Relaxed structures: amorphous Si51Ca31P18 oxide

A learned potential made each cell by melting and quenching, and DFT then relaxed it at 0 K.

A cell of the glass, with its volume free (Ca11O62P6Si18), relaxed in r2SCAN+rVV10:
97
Lattice="11.0516 0 0 0 11.0516 0 0 0 11.0516" pbc="T T T"
Si 1.094 6.762 0.017
Si 9.414 0.72 0.24
O 6.638 2.79 0.31
O 10.258 2.057 0.507
O 2.626 6.655 0.488
O 10.223 10.422 0.512
O 0.18 5.533 0.639
O 0.4 8.118 0.598
Ca 2.934 4.296 0.801
O 1.561 2.638 0.972
O 8.075 0.71 1.164
O 6.042 6.861 1.406
Ca 6.686 9.64 1.378
P 3.114 9.906 1.397
Ca 8.559 6.586 1.502
Si 7.049 1.968 1.581
O 3.337 0.406 1.682
P 0.292 2.288 1.667
O 4.463 9.184 1.669
O 5.848 0.974 2.147
Si 0.224 5.117 2.278
O 10.744 3.549 2.382
O 4.521 5.168 2.539
O 2.131 9.426 2.453
O 0.256 1.117 2.579
Si 4.334 1.162 2.688
O 3.894 2.742 2.664
O 1.762 5.224 2.671
P 5.782 6.195 2.735
O 8.137 8.532 2.691
O 7.619 2.866 2.8
Ca 2.774 7.246 2.924
O 10.152 5.982 3.022
O 7.014 5.34 3.102
Si 4.234 3.971 3.672
O 5.234 7.07 3.845
Ca 0.539 10.326 3.828
Si 7.217 3.709 4.145
O 4.34 0.634 4.206
P 8.258 9.023 4.157
O 9.463 9.901 4.355
O 5.603 3.745 4.454
O 6.934 9.763 4.532
O 1.368 7.698 4.578
O 3.118 4.246 4.791
O 8.272 7.772 5.076
O 1.827 0.392 5.243
O 8.219 4.526 5.184
O 7.475 2.376 5.304
Ca 9.833 6.208 5.278
Si 3.329 0.695 5.51
Ca 6.11 7.881 5.821
Si 1.504 7.716 6.141
Ca 6.717 0.301 6.162
O 3.783 2.122 6.219
Si 3.033 3.552 6.262
Si 8.453 3.223 6.355
O 10.08 3.49 6.395
O 4.038 10.629 6.492
O 1.542 3.254 6.701
O 2.941 8.267 6.72
O 0.338 8.708 6.734
O 1.132 6.275 6.832
O 3.734 4.644 7.246
O 6.744 6.273 7.256
O 8.471 1.73 7.373
Si 0.186 3.329 7.529
O 6.766 9.292 7.529
Si 3.233 9.657 7.532
O 10.216 10.826 7.508
O 7.845 4.019 7.742
O 9.781 6.62 7.748
Si 0.295 9.752 7.951
O 1.839 10.246 8.136
Si 0.173 6.125 8.189
Si 9.657 1.076 8.256
P 7.029 5.238 8.29
O 10.93 2.036 8.441
O 5.968 0.485 8.486
O 5.709 4.355 8.636
O 0.201 4.548 8.557
P 4.184 4.923 8.718
O 4.338 9.365 8.663
Ca 8.216 7.889 8.779
Si 5.913 9.957 8.763
O 4.274 6.381 8.966
Ca 6.811 2.291 9.279
O 10.673 9.17 9.303
O 0.94 6.808 9.449
O 7.581 5.761 9.571
O 8.94 0.809 9.713
O 3.486 4.035 9.682
O 6.358 9.328 10.182
Ca 4.313 7.974 10.599
O 8.916 8.164 10.938
Si 10.305 8.951 10.887
O 2.744 9.698 11.019

A cell of the glass, with its volume free (Ca11O62P6Si18), relaxed in r2SCAN+rVV10:
97
Lattice="11.0431 0 0 0 11.0431 0 0 0 11.0431" pbc="T T T"
Ca 9.109 0.198 0.15
Si 0.864 9.009 0.148
Si 0.767 3.657 0.218
O 4.737 9.961 0.215
O 0.643 2.037 0.426
O 2.532 6.069 0.555
O 0.296 10.486 0.589
O 2.36 8.911 0.718
O 11.027 7.823 0.869
P 9.427 7.655 1.049
O 2.729 0.399 1.124
Ca 8.64 4.259 1.093
O 6.446 3.799 1.166
Si 3.48 10.008 1.204
Si 1.145 0.724 1.271
O 1.085 4.241 1.795
O 8.968 8.902 1.816
O 9.191 6.395 1.884
Si 2.106 5.53 2.029
O 8.945 0.779 2.399
O 3.446 4.891 2.665
O 4.019 9.678 2.709
O 0.75 0.79 2.787
O 5.691 7.721 2.93
O 9.513 3.178 2.992
O 1.46 6.606 3.005
P 8.855 1.84 3.512
P 4.981 8.83 3.624
Ca 10.171 10.254 3.558
Ca 7.899 7.805 3.742
O 1.108 9.233 3.719
Ca 0.678 2.639 3.843
O 7.44 2.028 3.968
Ca 9.914 5.261 3.992
Si 3.85 4.409 4.14
Si 0.798 7.705 4.07
O 7.746 5.502 4.177
O 10.295 7.381 4.215
O 5.407 4.096 4.257
O 3.022 3.001 4.369
O 5.899 9.749 4.381
O 3.909 8.251 4.645
O 9.793 1.387 4.695
Si 6.623 4.799 5.045
O 3.903 0.788 5.235
O 3.459 5.566 5.186
O 8.827 9.374 5.224
Ca 6.189 0.781 5.324
O 0.714 4.487 5.262
O 1.648 7.48 5.478
Ca 2.218 10.126 5.494
O 1.581 1.424 5.612
P 3.019 1.969 5.621
Si 3.202 7.086 5.58
O 7.137 3.662 6.13
O 6.043 5.955 6.068
O 9.633 4.248 6.281
P 0.18 4.44 6.698
O 3.44 2.749 6.818
Si 8.522 9.121 6.758
O 3.7 7.483 7.043
O 7.449 7.912 6.964
Ca 10.641 1.247 7.051
Si 8.294 4.037 7.173
O 0.73 10.233 7.155
O 7.818 10.529 7.262
Si 6.783 6.525 7.393
O 0.513 3.216 7.497
O 0.257 5.729 7.456
O 5.762 1.073 7.561
O 9.735 8.703 7.807
O 7.97 5.475 7.901
O 8.556 2.808 8.191
Si 6.679 0.017 8.305
Si 10.896 9.754 8.409
Si 4.117 7.049 8.531
O 5.681 6.622 8.554
Ca 3.933 1.865 8.818
O 5.926 9.78 8.938
O 3.144 5.841 9.005
O 3.432 10.835 9.07
O 10.191 11.028 9.076
Ca 10.36 6.525 9.265
O 3.886 8.257 9.527
O 7.42 0.796 9.554
Si 7.849 2.379 9.615
O 0.594 8.782 9.586
Si 4.447 9.777 9.646
O 6.563 3.42 9.725
O 2.182 3.798 10.398
Si 3.138 5.107 10.432
O 10.634 4.572 10.701
O 4.692 4.73 10.712
O 8.89 7.522 10.691
O 8.785 2.427 10.876
O 4.759 2.251 10.952
P 5.6 3.477 11.034

A cell of the glass, with its volume free (Ca11O62P6Si18), relaxed in r2SCAN+rVV10:
97
Lattice="11.1032 0 0 0 11.1032 0 0 0 11.1032" pbc="T T T"
Si 3.217 2.412 0.237
O 9.916 10.836 0.162
Si 2.954 5.41 0.279
Si 6.722 9.015 0.321
O 6.275 7.441 0.412
O 10.792 8.43 0.583
O 8.367 8.879 0.556
O 2.785 8.998 0.726
P 9.8 9.533 0.861
O 4.518 1.773 1.042
P 6.015 2.398 0.977
O 7.04 1.341 1.197
O 4.232 5.823 1.173
O 1.708 5.11 1.306
Ca 9.318 1.495 1.407
O 10.739 3.447 1.432
Si 9.436 4.456 1.38
O 2.174 2.52 1.523
O 9.741 5.988 1.459
O 6.011 9.809 1.524
Si 5.516 6.656 1.62
Si 1.133 3.728 1.908
P 2.412 9.255 2.148
O 1.324 10.366 2.237
O 6.597 5.673 2.292
O 9.797 9.69 2.421
O 5.861 3.12 2.45
O 8.419 3.805 2.498
O 5.006 7.733 2.728
O 2.011 8.014 2.939
Si 5.231 9.36 2.894
O 3.675 9.956 2.875
O 10.664 0.993 3.034
Si 6.934 4.268 2.973
Ca 10.624 7.54 3.285
Si 11.061 10.595 3.253
O 0.96 3.824 3.516
Ca 3.877 2.288 3.55
O 3.291 4.561 3.945
O 5.972 9.739 4.226
O 6.713 4.181 4.546
O 9.015 6.655 4.518
Ca 3.412 6.98 4.541
O 0.251 9.6 4.455
P 1.974 4.237 4.638
O 1.354 5.578 5.168
O 5.511 6.515 5.194
O 8.76 10.879 5.24
Ca 6.731 0.389 5.349
O 4.826 1.848 5.428
O 2.093 3.119 5.607
Si 6.203 5.206 5.723
O 3.596 8.864 5.888
O 0.092 0.863 6.03
Si 8.937 6.22 6.038
Ca 6.452 8.373 6.184
Ca 1.586 10.193 6.305
Si 9.832 0.099 6.351
O 10.17 5.217 6.437
O 7.54 5.547 6.565
O 5.194 4.289 6.664
Si 0.592 5.761 6.708
Si 5.195 2.646 6.765
O 0.394 7.392 6.753
O 3.079 6.68 6.898
O 6.742 2.157 7.026
O 8.908 7.594 7.002
O 10.398 9.822 7.139
P 3.564 8.115 7.26
O 6.573 10.31 7.304
O 9.126 1.077 7.535
Ca 0.677 2.424 7.455
Si 10.311 8.263 7.544
O 2.261 0.744 7.711
O 1.295 4.768 7.72
O 4.944 8.002 7.878
O 4.231 2.443 8.077
O 2.52 8.843 8.117
Si 7.841 1.773 8.185
Ca 3.413 5.039 8.346
Si 3.465 1.065 8.665
O 8.242 3.22 8.803
Si 6.173 10.662 8.804
O 4.606 11.071 8.948
O 10.552 8.089 9.098
O 9.62 5.251 9.232
O 7.08 0.861 9.274
O 10.624 2.905 9.507
P 9.445 3.817 9.598
O 6.495 9.544 9.95
O 2.821 1.465 10.135
O 2.637 6.328 10.145
Ca 1.554 8.334 10.061
Ca 9.32 6.975 10.516
O 3.325 3.917 10.746
O 6.082 3.397 11.012
O 8.831 3.824 11.084

A cell of the glass, with its volume free (Ca11O67P8Si18), relaxed in r2SCAN+rVV10:
104
Lattice="11.3678 0 0 0 11.3678 0 0 0 11.3678" pbc="T T T"
O 10.198 2.874 0.336
O 2.361 6.048 0.259
O 8.322 0.547 0.535
O 3.76 1.408 0.463
P 3.453 4.915 0.472
O 6.672 2.543 0.661
O 3.711 8.451 0.764
Si 2.754 0.239 0.884
O 4.783 5.364 1.047
O 8.347 6.793 1.242
O 10.427 9.726 1.478
O 1.384 0.605 1.604
Ca 9.44 4.684 1.636
O 2.624 4.266 1.69
O 0.03 5.396 1.741
Si 1.548 5.625 1.684
Ca 8.091 9.036 1.75
Ca 10.456 1.038 1.765
O 3.685 10.733 2.043
Si 4.315 9.182 2.073
O 5.885 9.148 2.233
Ca 5.27 1.448 2.271
P 11.086 9.615 2.821
O 2.173 6.519 2.863
O 1.192 9.039 2.922
O 7.167 0.627 3.25
O 9.623 2.862 3.259
Ca 4.357 5.394 3.444
O 3.71 8.407 3.357
O 11.077 10.964 3.532
O 10.232 8.608 3.667
O 5.118 3.206 3.814
Ca 1.953 11.223 3.765
Si 2.164 7.822 3.945
O 7.816 9.635 3.991
O 3.58 1.324 4.064
P 7.219 10.983 4.359
O 6.314 6.202 4.46
P 9.464 3.523 4.613
O 8.024 4.175 4.616
Ca 5.912 8.414 4.57
P 3.971 2.659 4.673
O 2.91 3.728 4.782
O 0.705 7.23 4.785
O 10.511 4.527 4.935
O 5.856 10.751 5.021
O 3.188 6.672 5.058
Si 10.806 8.165 5.141
O 2.383 8.953 5.296
O 8.199 0.132 5.507
Si 7 5.18 5.465
Ca 1.264 5.078 5.55
O 9.407 2.45 5.78
O 9.604 7.36 5.791
O 1.823 0.062 6.019
O 11.166 9.449 6.074
O 4.45 2.229 6.15
O 5.838 4.365 6.246
Si 3.269 7.849 6.192
Si 8.344 1.422 6.44
Ca 4.093 10.956 6.39
O 4.634 8.567 6.54
O 7.858 5.759 6.716
O 6.969 2.088 6.833
Si 0.885 10.431 6.796
Si 5.632 2.991 7.062
Si 8.985 6.79 7.158
O 0.877 3.896 7.352
O 2.353 7.195 7.401
O 11.282 0.067 7.746
O 8.961 0.85 7.855
O 10.169 6.126 8.023
O 8.315 8.029 7.954
O 1.684 9.641 7.971
O 4.662 0.17 8.464
P 10.056 0.097 8.61
O 5.253 3.147 8.582
Si 1.879 8.169 8.611
P 0.571 3.652 8.782
O 7.022 10.162 8.78
O 10.379 3.277 8.954
O 9.599 10.057 8.983
Si 8.207 9.131 9.099
O 0.525 7.643 9.291
Si 10.99 6.31 9.412
Si 5.728 10.898 9.443
O 1.369 2.607 9.483
Ca 3.532 2.006 9.645
O 0.615 5.022 9.575
O 3.092 8.276 9.639
O 10.334 0.86 9.909
O 8.184 2.349 10.091
Si 9.837 2.442 10.242
O 7.481 5.836 10.202
O 6.321 0.752 10.383
Ca 6.013 4.307 10.432
O 5.095 9.811 10.452
O 3.672 4.103 10.606
O 9.991 6.449 10.645
O 8.195 8.452 10.566
Si 3.593 9.283 10.767
Si 8.412 6.818 11.01
O 2.595 10.559 10.972
P 7.404 1.501 11.204
